Relaxed structures from a DFT study of these cases:
- Zn in place of one Si atom in the top plane of the Si-terminated NbSi2(10-12) surface
- Zn in place of one Si atom 0.4 Å below the Si-terminated NbSi2(10-12) surface
- Zn in place of one Si atom 1.9 Å below the Si-terminated NbSi2(10-12) surface
- Zn in place of one Si atom 4.1 Å below the Si-terminated NbSi2(10-12) surface

They can include metastable forms, forms that only their symmetry keeps from distorting, and reference structures, such as a clean host or a free molecule. Many lattices were held, and may come from another functional. Learned potentials proposed many of the starting structures, and made any amorphous part.

A slab (24 Nb, 51 Si and 1 Zn atoms), relaxed in rev-vdW-DF2 with the first 24 atoms held:
76
Lattice="9.6135 0 0 0 10.6258 0 0 0 23.9" pbc="T T F"
Si 1.15 6.619 5.537
Si 5.957 6.619 5.537
Si 3.553 10.208 5.5
Si 8.36 10.208 5.5
Si 2.403 2.51 5.987
Si 7.21 2.51 5.987
Si 3.657 5.579 6.362
Si 8.464 5.579 6.362
Nb 1.202 9.098 6.381
Nb 6.008 9.098 6.381
Nb 0 1.47 6.812
Nb 4.807 1.47 6.812
Nb 1.202 4.468 7.243
Nb 6.008 4.468 7.243
Si 3.657 7.987 7.262
Si 8.464 7.987 7.262
Si 2.403 0.43 7.637
Si 7.21 0.43 7.637
Si 3.553 3.358 8.124
Si 8.36 3.358 8.124
Si 1.15 6.947 8.087
Si 5.957 6.947 8.087
Si 0 9.874 8.573
Si 4.807 9.874 8.573
Si 1.251 2.304 8.931
Si 6.058 2.304 8.93
Nb 3.593 5.831 8.97
Nb 8.397 5.832 8.978
Nb 2.391 8.822 9.413
Nb 7.197 8.822 9.411
Nb 3.603 1.202 9.835
Nb 8.409 1.201 9.83
Si 1.242 4.714 9.827
Si 6.048 4.713 9.828
Si 4.795 7.797 10.222
Si 9.601 7.795 10.221
Si 1.139 0.094 10.72
Si 5.944 0.093 10.72
Si 3.554 3.693 10.692
Si 8.356 3.693 10.707
Si 2.39 6.615 11.155
Si 7.19 6.609 11.169
Nb 1.2 2.585 11.548
Nb 6.01 2.584 11.547
Si 3.652 9.697 11.556
Si 8.457 9.693 11.554
Nb 4.811 5.593 11.984
Nb 9.612 5.61 11.976
Si 3.669 1.491 12.441
Si 8.473 1.481 12.429
Nb 1.181 8.57 12.408
Nb 5.989 8.566 12.415
Si 2.39 4.553 12.794
Si 7.194 4.539 12.852
Si 1.168 0.4 13.334
Si 5.968 0.394 13.32
Si 3.537 7.468 13.267
Si 8.341 7.473 13.284
Si 9.612 3.34 13.796
Si 4.791 3.357 13.778
Nb 3.56 9.939 14.13
Nb 8.38 9.949 14.128
Si 1.211 6.479 14.296
Si 5.992 6.453 14.303
Nb 2.404 2.34 14.504
Nb 7.219 2.282 14.51
Nb 3.567 5.327 14.925
Nb 8.479 5.345 14.939
Si 1.204 8.989 15.037
Si 6.007 8.984 15.032
Si 0.065 1.343 15.32
Si 4.875 1.329 15.308
Si 1.187 4.376 15.704
Si 3.889 7.761 15.66
Si 8.745 7.773 15.676
Zn 6.121 4.324 15.928

A slab (24 Nb, 51 Si and 1 Zn atoms), relaxed in rev-vdW-DF2 with the first 24 atoms held:
76
Lattice="9.6135 0 0 0 10.6258 0 0 0 23.9" pbc="T T F"
Si 1.15 6.619 5.537
Si 5.957 6.619 5.537
Si 3.553 10.208 5.5
Si 8.36 10.208 5.5
Si 2.403 2.51 5.987
Si 7.21 2.51 5.987
Si 3.657 5.579 6.362
Si 8.464 5.579 6.362
Nb 1.202 9.098 6.381
Nb 6.008 9.098 6.381
Nb 0 1.47 6.812
Nb 4.807 1.47 6.812
Nb 1.202 4.468 7.243
Nb 6.008 4.468 7.243
Si 3.657 7.987 7.262
Si 8.464 7.987 7.262
Si 2.403 0.43 7.637
Si 7.21 0.43 7.637
Si 3.553 3.358 8.124
Si 8.36 3.358 8.124
Si 1.15 6.947 8.087
Si 5.957 6.947 8.087
Si 0 9.874 8.573
Si 4.807 9.874 8.573
Si 1.25 2.301 8.934
Si 6.058 2.301 8.93
Nb 3.593 5.832 8.976
Nb 8.399 5.831 8.972
Nb 2.389 8.821 9.412
Nb 7.196 8.824 9.41
Nb 3.599 1.198 9.828
Nb 8.412 1.203 9.848
Si 1.243 4.706 9.829
Si 6.053 4.712 9.826
Si 4.794 7.797 10.219
Si 9.6 7.796 10.218
Si 1.143 0.089 10.738
Si 5.94 0.093 10.724
Si 3.552 3.689 10.693
Si 8.361 3.692 10.698
Si 2.381 6.619 11.152
Si 7.194 6.617 11.153
Nb 1.21 2.58 11.555
Nb 6.018 2.581 11.554
Si 3.647 9.688 11.555
Si 8.453 9.68 11.552
Nb 0.002 5.599 11.98
Nb 4.806 5.608 11.963
Si 3.66 1.469 12.418
Nb 1.175 8.566 12.404
Nb 5.993 8.57 12.412
Si 8.467 1.458 12.472
Si 2.39 4.562 12.795
Si 7.189 4.564 12.796
Si 5.967 0.395 13.343
Si 8.343 7.444 13.279
Si 3.524 7.46 13.271
Si 1.16 0.382 13.403
Si 4.783 3.349 13.776
Si 9.608 3.358 13.759
Nb 3.563 9.933 14.13
Nb 8.34 9.897 14.106
Si 1.18 6.458 14.315
Si 5.975 6.467 14.282
Nb 2.445 2.359 14.477
Nb 7.155 2.38 14.483
Nb 3.596 5.317 14.934
Nb 8.402 5.292 14.954
Si 1.2 8.977 15.03
Si 6.009 8.96 15.046
Si 4.844 1.345 15.306
Zn 9.518 1.346 15.519
Si 1.169 4.323 15.69
Si 5.953 4.407 15.691
Si 3.92 7.747 15.667
Si 8.707 7.745 15.67

A slab (24 Nb, 51 Si and 1 Zn atoms), relaxed in rev-vdW-DF2 with the first 24 atoms held:
76
Lattice="9.6135 0 0 0 10.6258 0 0 0 23.9" pbc="T T F"
Si 1.15 6.619 5.537
Si 5.957 6.619 5.537
Si 3.553 10.208 5.5
Si 8.36 10.208 5.5
Si 2.403 2.51 5.987
Si 7.21 2.51 5.987
Si 3.657 5.579 6.362
Si 8.464 5.579 6.362
Nb 1.202 9.098 6.381
Nb 6.008 9.098 6.381
Nb 0 1.47 6.812
Nb 4.807 1.47 6.812
Nb 1.202 4.468 7.243
Nb 6.008 4.468 7.243
Si 3.657 7.987 7.262
Si 8.464 7.987 7.262
Si 2.403 0.43 7.637
Si 7.21 0.43 7.637
Si 3.553 3.358 8.124
Si 8.36 3.358 8.124
Si 1.15 6.947 8.087
Si 5.957 6.947 8.087
Si 0 9.874 8.573
Si 4.807 9.874 8.573
Si 1.251 2.306 8.933
Si 6.058 2.303 8.919
Nb 3.591 5.832 8.975
Nb 8.405 5.831 8.975
Nb 2.388 8.824 9.411
Nb 7.197 8.82 9.412
Nb 3.602 1.201 9.839
Nb 8.403 1.199 9.833
Si 1.247 4.712 9.832
Si 6.05 4.71 9.827
Si 4.787 7.798 10.22
Si 9.601 7.794 10.222
Si 1.133 0.091 10.726
Si 5.934 0.077 10.724
Si 3.572 3.69 10.712
Si 8.359 3.694 10.702
Si 2.382 6.613 11.167
Si 7.198 6.612 11.162
Nb 6.038 2.546 11.497
Nb 1.2 2.587 11.55
Si 3.642 9.7 11.566
Si 8.454 9.689 11.556
Nb 0.001 5.602 11.977
Nb 4.808 5.647 11.955
Si 3.649 1.491 12.448
Si 8.469 1.475 12.437
Nb 1.169 8.565 12.415
Nb 5.979 8.564 12.412
Si 2.432 4.534 12.842
Si 7.141 4.526 12.819
Si 1.173 0.389 13.339
Si 6.009 0.402 13.339
Si 8.325 7.449 13.283
Si 3.513 7.451 13.304
Zn 4.783 3.419 13.696
Si 9.608 3.348 13.784
Nb 3.56 9.927 14.133
Nb 8.376 9.923 14.13
Si 1.175 6.479 14.316
Si 5.964 6.473 14.318
Nb 2.354 2.333 14.53
Nb 7.246 2.346 14.535
Nb 8.397 5.303 14.939
Nb 3.574 5.354 15.027
Si 1.198 8.97 15.046
Si 6.003 8.982 15.036
Si 4.843 1.386 15.22
Si 0.031 1.329 15.299
Si 1.15 4.402 15.698
Si 5.953 4.403 15.696
Si 8.716 7.738 15.675
Si 3.87 7.782 15.696

A slab (24 Nb, 51 Si and 1 Zn atoms), relaxed in rev-vdW-DF2 with the first 24 atoms held:
76
Lattice="9.6135 0 0 0 10.6258 0 0 0 23.9" pbc="T T F"
Si 1.15 6.619 5.537
Si 5.957 6.619 5.537
Si 3.553 10.208 5.5
Si 8.36 10.208 5.5
Si 2.403 2.51 5.987
Si 7.21 2.51 5.987
Si 3.657 5.579 6.362
Si 8.464 5.579 6.362
Nb 1.202 9.098 6.381
Nb 6.008 9.098 6.381
Nb 0 1.47 6.812
Nb 4.807 1.47 6.812
Nb 1.202 4.468 7.243
Nb 6.008 4.468 7.243
Si 3.657 7.987 7.262
Si 8.464 7.987 7.262
Si 2.403 0.43 7.637
Si 7.21 0.43 7.637
Si 3.553 3.358 8.124
Si 8.36 3.358 8.124
Si 1.15 6.947 8.087
Si 5.957 6.947 8.087
Si 0 9.874 8.573
Si 4.807 9.874 8.573
Si 1.253 2.299 8.933
Si 6.055 2.305 8.934
Nb 3.594 5.829 8.97
Nb 8.405 5.834 8.972
Nb 2.392 8.83 9.405
Nb 7.179 8.814 9.355
Nb 3.601 1.198 9.835
Nb 8.406 1.232 9.818
Si 1.241 4.713 9.828
Si 6.062 4.717 9.831
Si 4.796 7.799 10.216
Si 9.591 7.823 10.229
Si 1.11 0.08 10.733
Si 5.991 0.07 10.738
Si 3.559 3.693 10.697
Si 8.366 3.697 10.702
Si 2.383 6.613 11.14
Si 7.197 6.655 11.149
Nb 6.015 2.58 11.548
Nb 1.214 2.582 11.55
Si 3.65 9.696 11.554
Zn 8.403 9.674 11.609
Nb 0.002 5.61 11.98
Nb 4.812 5.606 11.977
Si 3.664 1.475 12.435
Si 8.463 1.456 12.44
Nb 1.22 8.542 12.426
Nb 5.928 8.54 12.448
Si 2.386 4.557 12.797
Si 7.194 4.562 12.794
Si 8.345 7.526 13.242
Si 1.164 0.373 13.341
Si 6.023 0.371 13.338
Si 3.509 7.442 13.284
Si 4.802 3.343 13.782
Si 9.601 3.337 13.769
Nb 3.562 9.92 14.132
Si 1.171 6.476 14.314
Si 5.99 6.475 14.315
Nb 8.372 9.947 14.272
Nb 2.401 2.35 14.499
Nb 7.203 2.362 14.51
Nb 3.598 5.298 14.945
Nb 8.406 5.295 14.94
Si 1.202 8.948 15.051
Si 5.986 8.964 15.079
Si 4.861 1.312 15.27
Si 0.062 1.355 15.303
Si 1.168 4.383 15.683
Si 5.97 4.393 15.694
Si 3.895 7.739 15.678
Si 8.635 7.716 15.664
